Relaxed surfaces of ZnO (F-43m)

Miller indices refer to the conventional cell with roughly a = 4.6 Å. A slab's termination, or an adsorbate's site, needn't be the most stable one. Unless it was free, the lattice is the bulk crystal's, which may come from another functional.

A (110) slab with H added as an adsorbate (HO10Zn10, net moment 0.1 μB), relaxed in r2SCAN with the first 12 atoms held:
21
Lattice="3.2193 4.5527 0 -3.2193 4.5527 0 0 0 20.3785" pbc="T T F"
O -1.61 5.623 5.722
O 1.61 5.623 5.722
Zn 0 0.185 5.943
Zn 0 4.738 5.943
O 0 3.365 7.327
Zn -1.61 6.795 7.29
Zn 1.61 6.795 7.29
O 0 7.918 7.327
Zn 0 4.519 8.939
O -1.61 5.659 8.939
O 1.61 5.659 8.939
Zn 0 9.072 8.939
Zn 1.611 2.279 10.486
O -0.01 3.372 10.573
Zn 1.612 6.761 10.601
O 0.014 7.924 10.571
Zn 0.132 4.576 12.068
Zn 3.095 4.575 12.066
O -1.606 5.581 12.206
O 1.614 5.71 12.261
H -1.607 6.208 12.951
